Relaxed structures: amorphous SiO2/HfO2 with an oxide layer of 75% C and 25% Sc

Each slab has the added oxide between SiO2 below and HfO2 above. Learned potentials melted, quenched and relaxed it. DFT then relaxed only its middle, for up to 12 steps.

A slab (C6Hf24O111Sc2Si24), relaxed in r2SCAN:
167
Lattice="10.5 0 0 0 10.5 0 0 0 30" pbc="T T F"
O 1.267 0.123 5.312
O 0.49 7.967 5.417
O 6.557 0.323 5.507
O 2.345 2.781 5.484
O 3.813 0.568 5.625
O 9.202 10.196 5.553
O 9.549 5.747 5.805
Si 2.338 1.19 5.942
O 5.148 8.707 5.913
Si 0.176 9.542 5.885
O 1.743 5.409 5.97
O 7.135 4.186 6.131
O 4.388 4.452 6.198
Si 0.481 6.482 6.203
O 7.004 6.656 6.226
Si 5.132 10.328 6.17
Si 2.765 4.144 6.34
Si 7.849 10.387 6.438
Si 8.097 5.47 6.506
Si 6.256 7.944 6.845
Si 5.749 4.013 7.021
O 7.51 8.94 7.109
O 1.971 1.234 7.526
O 0.181 9.492 7.499
O 5.652 2.505 7.575
O 7.8 0.941 7.699
O 5.297 0.058 7.795
O 0.517 6.892 7.777
O 2.685 3.723 7.91
O 8.501 5.274 8.081
O 5.387 7.601 8.175
Si 6.307 1.23 8.347
O 5.978 4.854 8.412
Si 0.326 8.301 8.567
Si 2.272 2.344 8.655
Si 7.353 5.234 9.208
O 0.9 2.451 9.5
O 9.489 8.334 9.491
O 3.44 1.828 9.639
O 1.58 8.552 9.578
Si 5.761 7.5 9.724
O 7.184 6.719 9.829
O 6.405 1.407 9.956
O 7.734 4.279 10.431
O 6.018 8.962 10.376
O 4.755 6.681 10.706
Si 0.632 2.675 11.091
Si 9.483 8.187 11.094
Si 1.738 9.032 11.123
Si 3.191 1.384 11.188
O 0.334 4.258 11.206
O 2.646 10.343 11.213
O 9.858 6.683 11.451
Si 6.172 1.484 11.58
O 0.161 9.241 11.648
O 10.034 1.744 11.754
O 2.078 2.362 11.817
O 4.596 1.587 11.916
O 8.199 8.681 11.897
Si 6.616 9.047 11.888
Si 7.449 4.248 12.037
O 2.296 7.83 12.016
Si 10.244 5.325 12.233
O 6.607 0.095 12.314
O 6.964 2.718 12.272
Si 5.151 6.467 12.291
O 6.255 5.285 12.438
O 8.829 4.703 12.814
O 5.819 7.912 12.759
O 3.792 6.085 13.096
Sc 10.23 0.352 13.162
O 1.012 5.756 13.185
Si 2.307 6.739 13.205
O 1.346 10.448 13.971
O 3.187 2.929 14.529
C 2.041 2.879 14.623
O 2.205 7.638 14.605
O 8.89 0.375 14.674
O 0.878 2.84 14.697
O 9.261 7.31 14.731
O 6.511 2.942 15.332
C 8.669 7.5 15.705
C 2.328 6.981 15.823
Sc 1.656 9.799 15.784
C 9.149 0.177 15.927
O 2.312 5.779 15.886
C 7.218 3.534 16.011
O 5.277 5.766 16.313
O 10.179 9.98 16.258
O 7.97 4.159 16.661
O 8.055 7.697 16.671
O 2.412 7.878 16.749
O 2.62 0.587 16.773
O 8.362 0.656 16.801
C 4.613 5.285 17.19
O 4.155 4.077 17.309
O 4.224 6.056 18.325
Hf 2.753 0.512 18.715
O 1.902 2.507 18.749
O 6.922 2.491 18.714
O 9.456 2.49 18.674
O 9.387 5.96 18.679
O 1.508 9.359 18.697
O 4.035 9.37 18.668
O 6.845 9.421 18.741
O 1.682 5.936 18.777
O 6.915 5.926 18.781
O 9.299 9.39 18.777
Hf 8.233 0.697 18.928
Hf 2.808 4.282 18.934
Hf 8.259 4.203 19.049
Hf 2.839 7.737 18.961
Hf 8.17 7.687 19.098
O 4.416 0.991 19.861
O 4.423 4.123 20.132
Hf 5.478 9.479 20.12
Hf 0.338 2.433 20.194
Hf 0.244 5.953 20.244
Hf 5.553 5.95 20.198
Hf 5.693 2.453 20.261
Hf 0.202 9.445 20.256
O 9.62 0.732 20.441
O 4.358 7.596 20.355
O 9.657 4.192 20.506
O 1.636 0.657 20.609
O 9.588 7.659 20.561
O 6.88 0.694 20.667
O 1.667 4.208 20.694
O 6.953 4.21 20.698
O 1.641 7.71 20.663
O 6.868 7.699 20.682
O 0.504 2.445 22.343
O 5.75 2.451 22.349
O 0.495 5.949 22.347
O 5.747 5.945 22.334
O 0.497 9.439 22.349
O 5.75 9.44 22.342
O 3.028 2.443 22.542
O 8.276 2.447 22.537
O 3.021 5.944 22.535
O 8.274 5.947 22.546
O 3.025 9.443 22.537
O 8.275 9.448 22.55
Hf 1.912 0.693 22.828
Hf 7.163 0.697 22.833
Hf 1.911 4.194 22.826
Hf 7.16 4.197 22.827
Hf 1.907 7.694 22.831
Hf 7.162 7.696 22.827
Hf 4.496 2.444 23.931
Hf 9.747 2.447 23.926
Hf 4.498 5.944 23.919
Hf 9.745 5.946 23.934
Hf 4.496 9.441 23.924
Hf 9.748 9.445 23.936
O 0.541 0.696 24.299
O 5.789 0.694 24.3
O 0.54 4.197 24.299
O 5.79 4.201 24.299
O 0.539 7.696 24.309
O 5.789 7.691 24.295
O 3.35 0.692 24.355
O 8.601 0.703 24.361
O 3.349 4.196 24.352
O 8.598 4.195 24.356
O 3.349 7.694 24.351
O 8.598 7.697 24.361

A slab (C6Hf24O111Sc2Si24), relaxed in r2SCAN:
167
Lattice="10.5 0 0 0 10.5 0 0 0 30" pbc="T T F"
O 7.506 3.908 5.186
O 5.923 6.235 5.376
O 10.264 2.8 5.464
Si 6.281 4.722 5.947
Si 8.931 3.667 5.972
O 4.933 3.802 6.019
O 3.517 6.931 6.005
O 5.306 8.948 6.018
O 1.143 0.468 6.094
O 2.437 2.69 6.1
Si 5.055 7.336 6.242
O 4.754 1.205 6.312
O 9.44 5.187 6.282
Si 0.943 2.064 6.379
O 1.452 8.335 6.5
Si 3.985 2.627 6.649
O 1.377 5.684 6.825
Si 2.263 7.018 7.008
Si 4.836 10.209 6.976
Si 1.723 9.815 7.079
O 8.547 2.899 7.355
O 6.855 5.044 7.437
O 3.308 9.922 7.404
Si 10.419 5.594 7.503
O 5.298 7.05 7.829
O 0.447 2.175 7.949
O 3.798 2.827 8.253
O 10.167 6.987 8.28
O 5.816 10.239 8.282
Si 6.586 6.3 8.421
Si 9.658 3 8.534
O 7.691 7.498 8.486
O 1.031 9.946 8.5
O 2.628 7.058 8.588
O 10.247 4.505 8.686
Si 9.062 7.547 9.311
Si 5.966 0.396 9.747
O 9.392 9.07 9.715
Si 3.929 2.589 9.832
Si 0.442 9.472 9.895
O 5.364 1.872 9.957
O 9.269 2.402 9.983
O 6.516 5.776 9.982
O 7.511 0.567 10.126
Si 2.446 7.255 10.173
O 2.734 1.664 10.414
O 1.161 8.161 10.475
O 8.903 6.611 10.615
O 3.933 3.926 10.697
O 5.248 9.931 10.778
O 0.664 0.192 10.885
O 2.223 5.83 10.852
O 3.712 7.937 10.891
Si 8.358 1.56 11.043
Si 7.458 6.231 11.259
Si 1.961 0.83 11.566
Si 3.187 4.903 11.745
Si 4.186 9.222 11.732
O 7.613 2.644 11.99
O 6.852 7.517 11.994
O 2.952 10.19 12.143
O 9.079 0.626 12.193
O 7.737 5.145 12.415
O 9.973 3.641 12.663
O 1.381 1.718 12.775
O 2.123 4.156 12.764
O 4.234 5.526 12.76
C 8.695 9.977 12.775
Si 8.366 3.759 12.888
O 7.37 9.9 12.928
O 4.979 8.903 13.095
O 9.484 9.15 13.148
Si 0.924 3.19 13.211
Si 6.534 8.48 13.246
O 8.107 3.443 14.492
Sc 3.728 4.903 14.591
O 6.76 7.905 14.705
O 0.72 3.234 14.857
O 3.098 8.461 14.898
C 3.33 9.586 15.133
O 2.905 3.066 15.241
O 3.566 0.194 15.362
O 2.277 5.842 15.381
O 0.478 0.3 15.642
C 8.115 4.162 15.635
O 7.698 5.343 15.615
C 1.747 3.21 15.698
C 9.825 0.187 15.756
O 8.672 0.08 15.867
O 4.848 5.771 15.953
Hf 6.47 6.961 16.401
O 8.539 3.549 16.655
Hf 3.109 6.872 16.786
O 1.449 3.325 16.915
O 4.865 8.011 17.211
O 1.825 8.325 17.221
O 6.23 2.252 17.405
O 7.871 7.833 17.499
C 5.229 2.835 17.557
O 4.237 3.412 17.65
O 2.751 5.662 18.418
O 6.922 5.132 18.482
O 9.998 10.375 18.628
O 3.134 0.013 18.685
O 10.03 5.218 18.657
Hf 8.478 3.846 18.759
Hf 1.346 4.087 18.819
Hf 1.412 9.296 18.835
O 6.602 9.933 18.905
Hf 8.44 8.932 18.986
Sc 4.677 9.078 18.979
O 10.298 2.768 19.173
O 10.404 8.031 19.492
O 8.009 2.165 19.81
O 5.113 7.315 19.849
O 2.303 2.835 19.911
O 2.726 8.155 19.862
O 5.025 2.09 19.977
Hf 9.95 1.091 20.223
Hf 6.533 5.998 20.234
Hf 6.515 0.891 20.307
Hf 3.283 1.198 20.304
Hf 3.296 6.32 20.289
Hf 9.916 6.337 20.317
O 8.077 7.404 20.276
O 1.266 0.11 20.678
O 8.375 4.858 20.716
O 1.327 5.337 20.655
O 4.822 5.006 20.817
O 4.804 10.169 20.835
O 8.417 10.272 20.794
O 3.088 0.966 22.429
O 6.589 0.97 22.429
O 10.089 0.965 22.43
O 3.087 6.213 22.413
O 6.585 6.217 22.412
O 10.091 6.214 22.416
O 3.088 3.684 22.613
O 6.59 3.688 22.616
O 10.092 3.684 22.611
O 3.088 8.939 22.62
O 6.59 8.942 22.623
O 10.088 8.938 22.62
Hf 1.341 4.801 22.895
Hf 4.838 4.8 22.894
Hf 8.342 4.8 22.892
Hf 1.338 10.053 22.911
Hf 4.838 10.053 22.911
Hf 8.34 10.054 22.913
Hf 3.089 2.216 24.011
Hf 6.59 2.218 24.01
Hf 10.091 2.218 24.01
Hf 3.087 7.459 24.002
Hf 6.588 7.46 24.002
Hf 10.088 7.462 24.003
O 1.342 0.919 24.387
O 4.84 0.918 24.386
O 8.34 0.921 24.388
O 1.339 3.363 24.429
O 4.838 3.361 24.427
O 8.342 3.363 24.425
O 1.342 6.164 24.371
O 4.837 6.163 24.37
O 8.337 6.166 24.366
O 1.337 8.606 24.433
O 4.837 8.604 24.431
O 8.339 8.606 24.435

A slab (C6Hf24O111Sc2Si24), relaxed in r2SCAN:
167
Lattice="10.5 0 0 0 10.5 0 0 0 30" pbc="T T F"
O 0.204 5.249 5.296
O 2.096 7.242 5.43
O 9.776 2.42 5.551
O 7.37 8.236 5.635
O 7.091 1.838 5.697
O 10 7.893 5.652
O 4.869 7.239 5.766
O 8.949 10.359 5.76
Si 0.604 6.722 5.917
Si 10.411 3.842 6.133
Si 8.625 1.405 6.183
Si 8.78 8.806 6.233
O 4.255 3.054 6.301
Si 3.409 7.758 6.274
O 3.461 9.398 6.299
Si 6.324 7.329 6.487
Si 5.748 2.313 6.584
O 1.421 3.504 6.716
O 7.015 5.874 6.676
O 9.135 4.276 7.046
O 5.224 0.851 7.105
Si 2.862 2.906 7.223
Si 3.783 0.12 7.33
O 2.651 1.291 7.292
O 6.499 3.457 7.456
Si 7.624 4.631 7.5
O 0.657 6.54 7.534
O 8.755 1.414 7.826
O 3.221 7.095 7.752
O 8.639 8.682 7.882
O 6.136 8.044 7.951
Si 1.826 6.92 8.576
O 3.176 3.6 8.681
Si 7.291 8.768 8.841
O 3.758 9.966 8.791
O 7.843 4.937 9.064
O 7.026 10.352 9.089
Si 7.93 1.201 9.235
O 1.715 8.336 9.406
O 2.389 5.813 9.621
O 7.037 2.482 9.738
Si 3.52 4.637 9.834
O 5.189 4.653 9.848
Si 6.752 4.099 9.996
Si 3.037 9.131 10.017
O 9.035 0.84 10.346
O 7.547 8.046 10.269
O 4.042 8.07 10.747
O 2.997 4.059 11.209
O 2.678 10.1 11.269
O 7.26 4.423 11.467
O 5.653 1.09 11.768
Si 9.3 0.44 11.883
Si 7.522 8.228 11.891
O 0.334 0.012 12.034
O 2.486 1.832 12.314
Si 4.514 7.819 12.298
O 8.39 9.597 12.274
Si 1.845 0.356 12.443
O 6.009 8.493 12.4
Si 2.462 3.417 12.547
O 4.543 6.206 12.536
O 7.94 6.774 12.594
O 9.223 1.872 12.682
C 5.158 0.809 12.769
O 0.888 3.747 12.843
Si 7.629 5.154 12.839
Si 9.971 3.127 13.454
O 8.918 4.378 13.459
O 3.625 8.457 13.462
O 3.634 3.906 13.599
O 4.681 0.564 13.806
O 6.329 4.812 13.776
Si 4.72 5.149 13.765
O 1.894 0.152 14.079
O 10.302 8.079 14.114
O 7.19 1.503 14.578
O 10.424 2.537 14.887
C 9.469 7.984 14.906
Sc 3.449 9.531 15.073
O 4.417 5.718 15.227
C 6.603 2.001 15.459
O 10.363 5.532 15.507
O 8.633 7.857 15.718
Hf 0.695 0.966 15.846
C 0.88 5.183 15.907
O 9.584 10.362 15.94
O 6.028 2.518 16.343
O 1.949 4.828 16.27
O 4.947 9.89 16.333
O 2.032 10.061 16.469
O 2.984 7.496 16.75
O 6.43 5.643 17.053
Hf 4.208 5.974 17.139
O 1.683 2.122 17.224
Hf 8.886 9.605 17.62
O 7.988 4.118 17.698
C 6.845 4.687 17.748
O 7.021 8.462 17.934
Hf 2.026 8.731 17.903
O 7.367 0.536 18.067
O 10.486 8.306 18.061
Hf 5.556 9.916 18.133
O 10.157 0.541 18.345
O 3.389 4.633 18.423
O 6.02 4.126 18.625
O 0.327 4.307 18.637
Hf 1.917 3.214 18.742
Sc 7.294 2.382 18.783
O 4.963 1.358 18.905
O 4.849 6.87 18.907
O 3.689 9.415 18.884
O 8.768 6.334 19.741
O 1.963 7.772 19.672
Hf 7.159 7.66 19.765
C 4.841 2.126 19.896
O 8.692 9.028 19.901
O 8.762 2.591 20.077
O 3.755 2.76 20.139
Hf 10.434 7.811 20.121
Hf 10.114 0.923 20.241
Hf 9.687 4.605 20.165
Hf 4.643 4.875 20.219
Hf 3.873 7.91 20.384
O 5.819 9.054 20.406
O 0.972 2.373 20.471
O 5.92 2.463 20.556
O 0.648 9.697 20.724
O 0.548 5.946 20.781
O 6.246 6.012 20.767
O 3.385 6.052 20.946
O 4.783 0.794 22.338
O 10.034 0.795 22.337
O 4.783 4.294 22.339
O 10.034 4.293 22.334
O 4.784 7.793 22.335
O 10.033 7.799 22.336
O 2.062 0.798 22.531
O 7.312 0.791 22.536
O 2.062 4.297 22.533
O 7.31 4.29 22.533
O 2.061 7.799 22.528
O 7.311 7.795 22.534
Hf 0.948 2.547 22.819
Hf 6.196 2.541 22.822
Hf 0.947 6.049 22.816
Hf 6.197 6.043 22.821
Hf 0.945 9.548 22.817
Hf 6.197 9.544 22.822
Hf 3.531 0.795 23.922
Hf 8.784 0.793 23.924
Hf 3.533 4.296 23.924
Hf 8.784 4.292 23.92
Hf 3.531 7.797 23.919
Hf 8.784 7.796 23.922
O 2.386 2.548 24.348
O 4.828 2.544 24.296
O 7.637 2.544 24.349
O 10.079 2.547 24.292
O 2.387 6.048 24.343
O 4.83 6.048 24.295
O 7.639 6.043 24.345
O 10.08 6.048 24.289
O 2.381 9.548 24.347
O 4.822 9.544 24.29
O 10.075 9.548 24.292
O 7.632 9.544 24.355

A slab (C6Hf24O111Sc2Si24), relaxed in r2SCAN:
167
Lattice="10.5 0 0 0 10.5 0 0 0 30" pbc="T T F"
O 7.592 0.254 5.281
O 5.003 0.852 5.271
O 8.409 8.034 5.286
O 10.147 10.115 5.507
O 2.281 0.068 5.557
O 4.732 4.597 5.721
O 7.334 5.437 5.658
O 6.743 2.852 5.827
Si 8.635 9.6 5.808
Si 6.46 1.243 5.941
O 3.147 2.494 6.024
O 2.041 4.934 5.995
Si 3.574 0.929 6.069
O 9.927 5.965 6.091
Si 8.407 6.592 6.117
Si 6.264 4.363 6.276
Si 3.355 4.049 6.409
Si 0.918 10.482 6.455
Si 0.693 5.272 6.862
O 0.814 1.424 7.178
O 8.428 9.501 7.418
O 3.861 0.274 7.545
O 6.341 0.931 7.534
O 0.218 3.897 7.527
O 7.872 6.981 7.609
O 5.873 8.886 7.725
O 0.94 9.397 7.659
O 6.105 4.55 7.908
O 3.555 4.084 8.035
O 1.153 6.205 8.09
Si 7.405 8.448 8.113
Si 5.293 10.36 8.186
Si 0.314 2.493 8.268
O 9.287 2.164 8.661
Si 4.897 4.13 8.948
Si 0.642 9.53 9.247
Si 0.977 6.654 9.593
O 10.116 0.13 9.695
O 1.214 2.506 9.679
O 0.154 8.037 9.713
O 7.522 8.335 9.714
O 5.059 2.792 9.811
O 5.25 10.455 9.775
O 4.924 5.404 9.982
O 2.091 9.784 9.997
Si 8.88 1.404 10.115
O 2.433 6.835 10.309
O 7.576 2.537 10.389
O 0.201 5.488 10.41
O 7.998 0.137 10.797
Si 6.151 2.719 11.043
Si 7.699 9.106 11.103
Si 0.805 2.219 11.25
Si 5.332 0.02 11.368
O 9.743 1.96 11.397
Si 5.372 5.542 11.52
Si 2.37 10.037 11.557
O 6.807 6.28 11.793
Si 2.639 7.007 11.902
O 6.248 9.272 11.891
O 1.599 0.941 11.956
O 5.796 1.438 11.985
O 5.729 4.012 11.984
Si 0.377 5.134 11.975
O 3.884 10.338 11.995
O 0.955 3.618 12.141
O 8.571 8.136 12.12
O 4.157 6.412 12.261
O 2.232 8.553 12.316
O 9.41 5.572 12.609
Si 8.174 6.621 12.576
O 1.525 6.078 12.664
O 7.667 6.752 14.204
O 5.03 8.66 14.212
C 5.943 9.353 14.28
O 7.2 4.557 14.414
O 6.846 10.066 14.546
O 4.457 3.451 14.553
O 0.101 10.119 14.663
C 7.095 5.685 14.809
C 5.286 2.755 14.939
O 2.553 7.181 15.198
O 6.036 1.981 15.405
O 1.105 4.517 15.494
C 1.18 3.372 15.77
C 3.093 6.376 15.807
C 0.235 10.047 15.806
O 6.428 6.06 15.872
O 1.27 2.228 16.072
O 3.663 5.567 16.448
O 8.666 1.824 16.64
Hf 7.263 0.481 16.706
O 8.244 9.196 16.744
Sc 6.749 7.759 16.8
O 5.491 9.354 16.946
O 0.398 9.95 16.975
O 5.974 1.118 18.172
O 0.086 3.978 18.332
O 5.426 7.199 18.345
Hf 9.256 2.414 18.442
O 0.044 7.309 18.408
O 7.99 7.26 18.409
O 2.923 7.425 18.416
O 3.238 0.395 18.487
O 2.898 3.822 18.492
O 5.362 3.924 18.465
O 8.068 4.029 18.489
Hf 4.253 9.034 18.515
O 8.385 0.358 18.619
Hf 9.281 8.912 18.573
Hf 4.144 5.573 18.792
Hf 4.287 2.23 18.875
Sc 9.459 5.614 18.872
O 0.467 1.861 19.592
O 0.451 9.359 19.752
Hf 1.45 3.834 19.866
Hf 1.498 7.406 19.883
O 5.69 9.269 19.895
Hf 1.775 0.354 19.984
Hf 6.878 0.51 19.997
Hf 6.763 3.952 20
Hf 6.738 7.339 20.031
O 0.437 5.616 20.246
O 5.562 5.653 20.29
O 2.904 2.151 20.448
O 5.586 2.152 20.397
O 8.175 2.221 20.364
O 2.903 5.658 20.369
O 8.194 9.011 20.383
O 2.945 9.095 20.412
O 8.105 5.69 20.476
O 1.758 0.391 22.077
O 7.006 0.395 22.09
O 1.763 3.896 22.077
O 7.011 3.9 22.088
O 1.76 7.4 22.081
O 7.007 7.402 22.094
O 4.287 0.393 22.283
O 9.534 0.393 22.286
O 4.291 3.895 22.278
O 9.539 3.897 22.282
O 4.29 7.396 22.275
O 9.536 7.397 22.282
Hf 3.178 2.144 22.56
Hf 8.426 2.145 22.572
Hf 3.176 5.645 22.559
Hf 8.424 5.646 22.574
Hf 3.173 9.144 22.562
Hf 8.42 9.145 22.576
Hf 0.514 0.391 23.667
Hf 5.76 0.393 23.675
Hf 0.516 3.893 23.665
Hf 5.761 3.894 23.672
Hf 0.511 7.394 23.668
Hf 5.755 7.394 23.675
O 1.809 2.142 24.031
O 7.056 2.147 24.043
O 1.809 5.641 24.034
O 7.056 5.642 24.049
O 1.809 9.147 24.041
O 4.614 2.146 24.094
O 9.869 2.145 24.094
O 4.613 5.647 24.091
O 9.868 5.647 24.096
O 4.612 9.141 24.094
O 7.056 9.149 24.054
O 9.867 9.142 24.098

A slab (C6Hf24O111Sc2Si24), relaxed in r2SCAN:
167
Lattice="10.5 0 0 0 10.5 0 0 0 30" pbc="T T F"
O 1.678 7.81 5.158
O 2.26 10.498 5.391
O 1.025 2.388 5.601
O 9.948 6.637 5.624
O 1.518 5.007 5.656
O 4.038 8.484 5.81
O 7.526 5.428 5.929
Si 1.042 6.544 5.94
Si 2.509 8.99 5.916
Si 2.102 1.363 6.266
O 3.497 2.172 6.256
O 5.747 3.474 6.331
O 9.637 4.157 6.349
O 5.216 6.1 6.291
O 5.687 0.768 6.416
Si 0.705 3.779 6.376
Si 9.001 5.64 6.478
Si 6.244 4.941 6.777
Si 4.938 7.596 6.819
Si 4.978 2.168 6.871
O 6.199 8.6 7.091
O 1.365 6.654 7.539
O 2.074 9.091 7.469
Si 6.011 10.142 7.558
O 1.629 1.094 7.815
O 0.963 3.523 7.978
O 8.922 6.267 7.97
O 7.383 0.137 8.225
O 4.189 7.248 8.187
O 9.574 1.588 8.274
O 6.573 4.87 8.384
O 4.911 2.234 8.514
Si 1.471 7.997 8.464
Si 0.591 2.062 8.618
O 4.709 10.22 8.583
O 10.448 8.305 8.891
Si 8.236 1.189 9.093
Si 9.544 7.008 9.246
O 7.411 2.552 9.4
Si 4.643 1.022 9.583
Si 7.034 4.087 9.744
Si 3.827 7.151 9.728
O 2.366 7.854 9.808
O 10.472 5.932 10.076
O 0.667 2.043 10.223
O 8.399 7.592 10.232
O 3.703 5.627 10.259
O 8.591 0.407 10.447
O 3.414 1.56 10.502
O 8.333 4.658 10.505
O 5.012 7.883 10.552
O 5.731 0.572 10.71
O 5.868 4.268 10.85
Si 9.677 5.145 11.262
Si 4.551 4.973 11.482
Si 0.415 2.315 11.799
O 10.427 3.878 11.935
Si 8.522 7.696 11.853
Si 8.681 0.206 12.036
Si 3.391 2.16 12.039
Si 5.468 7.722 12.102
O 3.748 3.747 12.161
Si 5.643 0.236 12.304
O 9.331 6.35 12.334
O 9.133 9.145 12.307
O 7.031 7.56 12.427
O 9.812 1.307 12.478
O 1.845 2.07 12.535
O 4.837 6.247 12.51
O 5.12 9.22 12.696
O 7.213 0.43 12.758
O 4.505 1.279 12.874
O 1.489 7.424 13.519
C 1.624 8.575 13.645
O 1.771 9.73 13.751
O 8.011 4.903 14.592
C 8.425 5.924 14.904
O 0.685 4.664 15.008
C 1.595 3.957 15.193
O 8.847 6.973 15.195
O 2.491 3.234 15.388
O 5.497 2.3 15.685
O 3.377 6.376 16.078
O 5.6 6.492 16.139
O 8.157 0.897 16.285
C 4.964 1.468 16.295
C 4.488 5.89 16.457
C 8.247 1.996 16.641
O 0.726 8.325 16.569
O 4.449 0.618 16.903
O 8.336 3.097 16.996
O 4.531 4.845 17.203
Sc 2.156 7.434 17.385
Sc 9.691 7.492 17.44
O 8.21 5.955 17.652
Hf 6.486 7.24 17.847
O 7.878 8.655 17.898
O 0.733 6.164 18.064
O 5.012 8.462 18.261
O 2.441 8.647 19.036
O 9.862 0.78 19.092
O 6.329 3.289 19.133
O 2.792 0.673 19.197
O 2.766 3.488 19.159
O 9.931 3.762 19.233
Hf 8.001 4.692 19.226
O 10.075 8.666 19.154
O 6.371 0.318 19.307
Hf 4.629 4.54 19.303
O 6.144 5.912 19.324
Hf 4.497 10 19.439
Hf 1.229 4.839 19.538
Hf 8.251 10.023 19.466
O 3.226 6.027 19.551
Hf 1.053 10.18 19.568
O 8.731 6.107 20.329
Hf 9.823 2.303 20.721
Hf 6.392 2.05 20.765
Hf 2.833 2.168 20.751
Hf 9.838 7.545 20.85
Hf 2.741 7.576 20.757
O 4.58 1.117 20.916
O 8.168 1.086 20.916
O 1.036 6.348 20.864
O 1.045 1.115 20.994
O 8.051 3.576 21.128
O 4.552 3.686 21.144
O 4.313 8.863 21.068
O 8.292 8.925 21.106
O 1.112 3.612 21.218
O 1.127 8.93 21.219
O 2.83 2.465 22.864
O 6.332 2.465 22.865
O 9.833 2.466 22.867
O 2.832 7.715 22.853
O 6.329 7.717 22.854
O 9.832 7.72 22.852
O 9.832 4.992 23.047
O 2.831 10.241 23.048
O 9.831 10.246 23.049
O 2.832 4.989 23.059
O 6.333 4.989 23.057
O 6.331 10.242 23.051
Hf 1.081 3.874 23.348
Hf 4.582 3.875 23.349
Hf 8.082 3.874 23.349
Hf 1.081 9.127 23.335
Hf 4.58 9.125 23.333
Hf 8.081 9.128 23.334
Hf 2.832 1.207 24.443
Hf 6.331 1.207 24.445
Hf 9.832 1.208 24.447
Hf 2.832 6.463 24.44
Hf 6.333 6.464 24.44
Hf 9.832 6.462 24.434
O 1.083 2.501 24.82
O 4.58 2.5 24.818
O 8.08 2.5 24.822
O 1.08 7.753 24.806
O 4.58 7.754 24.807
O 8.078 7.753 24.803
O 1.081 0.058 24.866
O 4.58 0.058 24.864
O 8.081 0.058 24.868
O 1.077 5.313 24.869
O 4.582 5.314 24.872
O 8.085 5.314 24.869
